Relaxed structures from a DFT study of CH2CHCCH adsorbed on Mo(321)

They can include metastable forms and reference structures, such as a clean host or a free molecule. Learned potentials proposed many of the starting structures, and made any amorphous part.

A slab (C4H4Mo66), relaxed in rev-vdW-DF2 with the first 30 atoms held:
74
Lattice="9.9571 0 0 -1.9914 11.1768 0 0 0 25" pbc="T T F"
Mo 0 0 6
Mo 7.966 1.863 6
Mo 5.974 3.726 6
Mo 3.983 5.588 6
Mo 1.991 7.451 6
Mo 0 9.314 6
Mo 2.987 0.532 6.841
Mo 0.996 2.395 6.841
Mo 8.961 4.258 6.841
Mo 6.97 6.121 6.841
Mo 4.978 7.983 6.841
Mo 2.987 9.846 6.841
Mo 5.974 1.065 7.683
Mo 3.983 2.927 7.683
Mo 1.991 4.79 7.683
Mo 0 6.653 7.683
Mo 7.966 8.516 7.683
Mo 5.974 10.379 7.683
Mo 8.961 1.597 8.525
Mo 6.97 3.46 8.525
Mo 4.978 5.322 8.525
Mo 2.987 7.185 8.525
Mo 0.996 9.048 8.525
Mo -0.996 10.911 8.525
Mo 3.983 0.266 9.366
Mo 1.991 2.129 9.366
Mo 0 3.992 9.366
Mo 7.966 5.854 9.366
Mo 5.974 7.717 9.366
Mo 3.983 9.58 9.366
Mo 6.986 0.791 10.215
Mo 4.992 2.653 10.209
Mo 3.005 4.522 10.232
Mo 1.014 6.378 10.204
Mo -0.97 8.24 10.223
Mo 6.992 10.112 10.205
Mo 0.042 1.303 11.069
Mo 7.996 3.162 11.054
Mo 6.018 5.036 11.073
Mo 4.023 6.893 11.075
Mo 2.035 8.752 11.076
Mo 0.049 10.622 11.069
Mo 3.01 1.85 11.931
Mo 1.005 3.711 11.859
Mo -0.959 5.568 11.909
Mo 7.023 7.442 11.884
Mo 5.02 9.276 11.912
Mo 3.022 11.161 11.901
Mo 7.979 0.51 12.759
Mo 5.986 2.381 12.783
Mo 4.006 4.238 12.771
Mo 1.956 6.111 12.795
Mo 0.022 7.978 12.765
Mo 7.992 9.838 12.768
Mo 0.946 1.048 13.493
Mo 8.98 2.922 13.475
Mo 6.979 4.787 13.461
Mo 2.978 8.555 13.524
Mo 0.976 10.399 13.485
Mo 4.944 6.621 13.554
Mo -0.088 5.279 14.244
Mo 7.901 7.178 14.206
Mo 5.982 9.032 14.222
Mo 3.983 10.899 14.227
Mo 3.981 1.582 14.277
Mo 1.989 3.438 14.303
C 3.431 5.331 14.722
C 3.037 6.732 14.706
H 2.705 7.144 15.68
H 4.652 2.946 15.754
C 3.156 4.518 15.878
C 3.548 3.118 15.977
H 2.645 4.986 16.729
H 3.263 2.637 16.921

A slab (C4H4Mo66), relaxed in rev-vdW-DF2 with the first 30 atoms held:
74
Lattice="9.9571 0 0 -1.9914 11.1768 0 0 0 25" pbc="T T F"
Mo 0 0 6
Mo 7.966 1.863 6
Mo 5.974 3.726 6
Mo 3.983 5.588 6
Mo 1.991 7.451 6
Mo 0 9.314 6
Mo 2.987 0.532 6.841
Mo 0.996 2.395 6.841
Mo 8.961 4.258 6.841
Mo 6.97 6.121 6.841
Mo 4.978 7.983 6.841
Mo 2.987 9.846 6.841
Mo 5.974 1.065 7.683
Mo 3.983 2.927 7.683
Mo 1.991 4.79 7.683
Mo 0 6.653 7.683
Mo 7.966 8.516 7.683
Mo 5.974 10.379 7.683
Mo 8.961 1.597 8.525
Mo 6.97 3.46 8.525
Mo 4.978 5.322 8.525
Mo 2.987 7.185 8.525
Mo 0.996 9.048 8.525
Mo -0.996 10.911 8.525
Mo 3.983 0.266 9.366
Mo 1.991 2.129 9.366
Mo 0 3.992 9.366
Mo 7.966 5.854 9.366
Mo 5.974 7.717 9.366
Mo 3.983 9.58 9.366
Mo 6.99 0.798 10.208
Mo 4.992 2.66 10.231
Mo 3.014 4.516 10.219
Mo 1.021 6.376 10.216
Mo -0.979 8.242 10.21
Mo 6.989 10.108 10.211
Mo 0.042 1.312 11.07
Mo 7.997 3.19 11.089
Mo 6.012 5.03 11.06
Mo 4.023 6.891 11.072
Mo 2.029 8.754 11.063
Mo 0.037 10.621 11.065
Mo 3.012 1.843 11.913
Mo 1.029 3.717 11.899
Mo -0.935 5.58 11.903
Mo 7.005 7.416 11.906
Mo 5.021 9.299 11.895
Mo 3.018 11.134 11.893
Mo 7.985 0.535 12.764
Mo 6.003 2.357 12.765
Mo 4.022 4.288 12.824
Mo 2.014 6.107 12.783
Mo 0.026 7.986 12.76
Mo 7.979 9.84 12.758
Mo 1.005 1.066 13.487
Mo 8.934 2.909 13.513
Mo 4.955 6.76 13.485
Mo 2.947 8.55 13.495
Mo 0.956 10.358 13.499
Mo 6.974 4.822 13.619
Mo 4.026 1.549 14.23
Mo 1.935 3.487 14.238
Mo -0.004 5.33 14.228
Mo 7.936 7.204 14.213
Mo 5.958 9.063 14.231
Mo 3.949 10.851 14.229
C 5.355 3.386 14.704
C 3.946 3.618 15.025
H 7.969 2.473 15.339
C 7.773 3.593 15.451
C 6.369 3.928 15.579
H 3.779 4.155 15.98
H 8.402 4.022 16.243
H 6.053 4.574 16.407

A slab (C4H4Mo66), relaxed in rev-vdW-DF2 with the first 30 atoms held:
74
Lattice="9.9571 0 0 -1.9914 11.1768 0 0 0 25" pbc="T T F"
Mo 0 0 6
Mo 7.966 1.863 6
Mo 5.974 3.726 6
Mo 3.983 5.588 6
Mo 1.991 7.451 6
Mo 0 9.314 6
Mo 2.987 0.532 6.841
Mo 0.996 2.395 6.841
Mo 8.961 4.258 6.841
Mo 6.97 6.121 6.841
Mo 4.978 7.983 6.841
Mo 2.987 9.846 6.841
Mo 5.974 1.065 7.683
Mo 3.983 2.927 7.683
Mo 1.991 4.79 7.683
Mo 0 6.653 7.683
Mo 7.966 8.516 7.683
Mo 5.974 10.379 7.683
Mo 8.961 1.597 8.525
Mo 6.97 3.46 8.525
Mo 4.978 5.322 8.525
Mo 2.987 7.185 8.525
Mo 0.996 9.048 8.525
Mo -0.996 10.911 8.525
Mo 3.983 0.266 9.366
Mo 1.991 2.129 9.366
Mo 0 3.992 9.366
Mo 7.966 5.854 9.366
Mo 5.974 7.717 9.366
Mo 3.983 9.58 9.366
Mo 6.986 0.787 10.213
Mo 5.002 2.653 10.217
Mo 3.007 4.514 10.219
Mo 1.011 6.384 10.211
Mo -0.973 8.25 10.216
Mo 6.991 10.109 10.222
Mo 0.024 1.305 11.024
Mo 8.003 3.167 11.071
Mo 6.019 5.038 11.065
Mo 4.019 6.894 11.067
Mo 2.021 8.767 11.076
Mo 0.034 10.627 11.088
Mo 3.024 1.859 11.918
Mo 1.014 3.708 11.875
Mo -0.966 5.588 11.887
Mo 7.01 7.427 11.9
Mo 5.011 9.286 11.904
Mo 3.02 11.162 11.918
Mo 8.004 0.51 12.761
Mo 6.041 2.393 12.768
Mo 4.04 4.236 12.777
Mo 2.004 6.102 12.762
Mo 0.017 7.959 12.783
Mo 7.972 9.827 12.757
Mo 8.968 2.963 13.442
Mo 0.947 1.087 13.522
Mo 6.963 4.836 13.482
Mo 4.945 6.659 13.491
Mo 2.961 8.544 13.482
Mo 0.974 10.396 13.577
Mo 3.977 1.537 14.246
Mo 7.958 7.142 14.228
Mo 5.944 9.006 14.209
Mo 3.97 10.894 14.223
Mo 2.02 3.568 14.293
Mo 0.008 5.296 14.311
C 2.263 0.392 15.321
C 1.837 1.74 15.443
H -0.201 3.73 16.234
H 0.143 10.903 16.19
C 0.887 3.965 16.255
C 1.792 2.817 16.381
H 1.122 4.769 16.964
H 2.577 2.872 17.145

A slab (C4H4Mo66), relaxed in rev-vdW-DF2 with the first 30 atoms held:
74
Lattice="9.9571 0 0 -1.9914 11.1768 0 0 0 25" pbc="T T F"
Mo 0 0 6
Mo 7.966 1.863 6
Mo 5.974 3.726 6
Mo 3.983 5.588 6
Mo 1.991 7.451 6
Mo 0 9.314 6
Mo 2.987 0.532 6.841
Mo 0.996 2.395 6.841
Mo 8.961 4.258 6.841
Mo 6.97 6.121 6.841
Mo 4.978 7.983 6.841
Mo 2.987 9.846 6.841
Mo 5.974 1.065 7.683
Mo 3.983 2.927 7.683
Mo 1.991 4.79 7.683
Mo 0 6.653 7.683
Mo 7.966 8.516 7.683
Mo 5.974 10.379 7.683
Mo 8.961 1.597 8.525
Mo 6.97 3.46 8.525
Mo 4.978 5.322 8.525
Mo 2.987 7.185 8.525
Mo 0.996 9.048 8.525
Mo -0.996 10.911 8.525
Mo 3.983 0.266 9.366
Mo 1.991 2.129 9.366
Mo 0 3.992 9.366
Mo 7.966 5.854 9.366
Mo 5.974 7.717 9.366
Mo 3.983 9.58 9.366
Mo 6.983 0.786 10.218
Mo 5 2.652 10.218
Mo 3.008 4.518 10.209
Mo 1.017 6.384 10.204
Mo -0.992 8.251 10.233
Mo 6.998 10.1 10.229
Mo 0.022 1.308 11.037
Mo 7.993 3.167 11.069
Mo 6.012 5.037 11.061
Mo 4.024 6.894 11.066
Mo 2.03 8.762 11.062
Mo 0.041 10.617 11.081
Mo 5.023 0.001 11.912
Mo 3.018 1.83 11.914
Mo 1.037 3.737 11.892
Mo -0.965 5.546 11.882
Mo 6.982 7.424 11.914
Mo 5.013 9.309 11.883
Mo 7.972 0.513 12.749
Mo 6.005 2.395 12.776
Mo 4.015 4.239 12.772
Mo 2.031 6.122 12.758
Mo 0.029 7.904 12.758
Mo 8.007 9.865 12.91
Mo 0.964 1.233 13.491
Mo 8.939 2.948 13.49
Mo 6.933 4.8 13.497
Mo 4.957 6.648 13.478
Mo 3.015 8.532 13.482
Mo 0.988 10.248 13.552
Mo 3.83 1.515 14.237
Mo 1.963 3.591 14.245
Mo -0.023 5.287 14.239
Mo 7.98 7.078 14.243
Mo 3.967 10.89 14.199
Mo 6.094 9.018 14.335
C -0.87 10.568 14.724
C 2.13 0.313 15.18
C 7.895 10.055 15.422
C 7.688 8.694 15.924
H 7.338 10.859 15.928
H -1.316 8.084 15.991
H 2.231 0.471 16.265
H 7.141 8.606 16.874
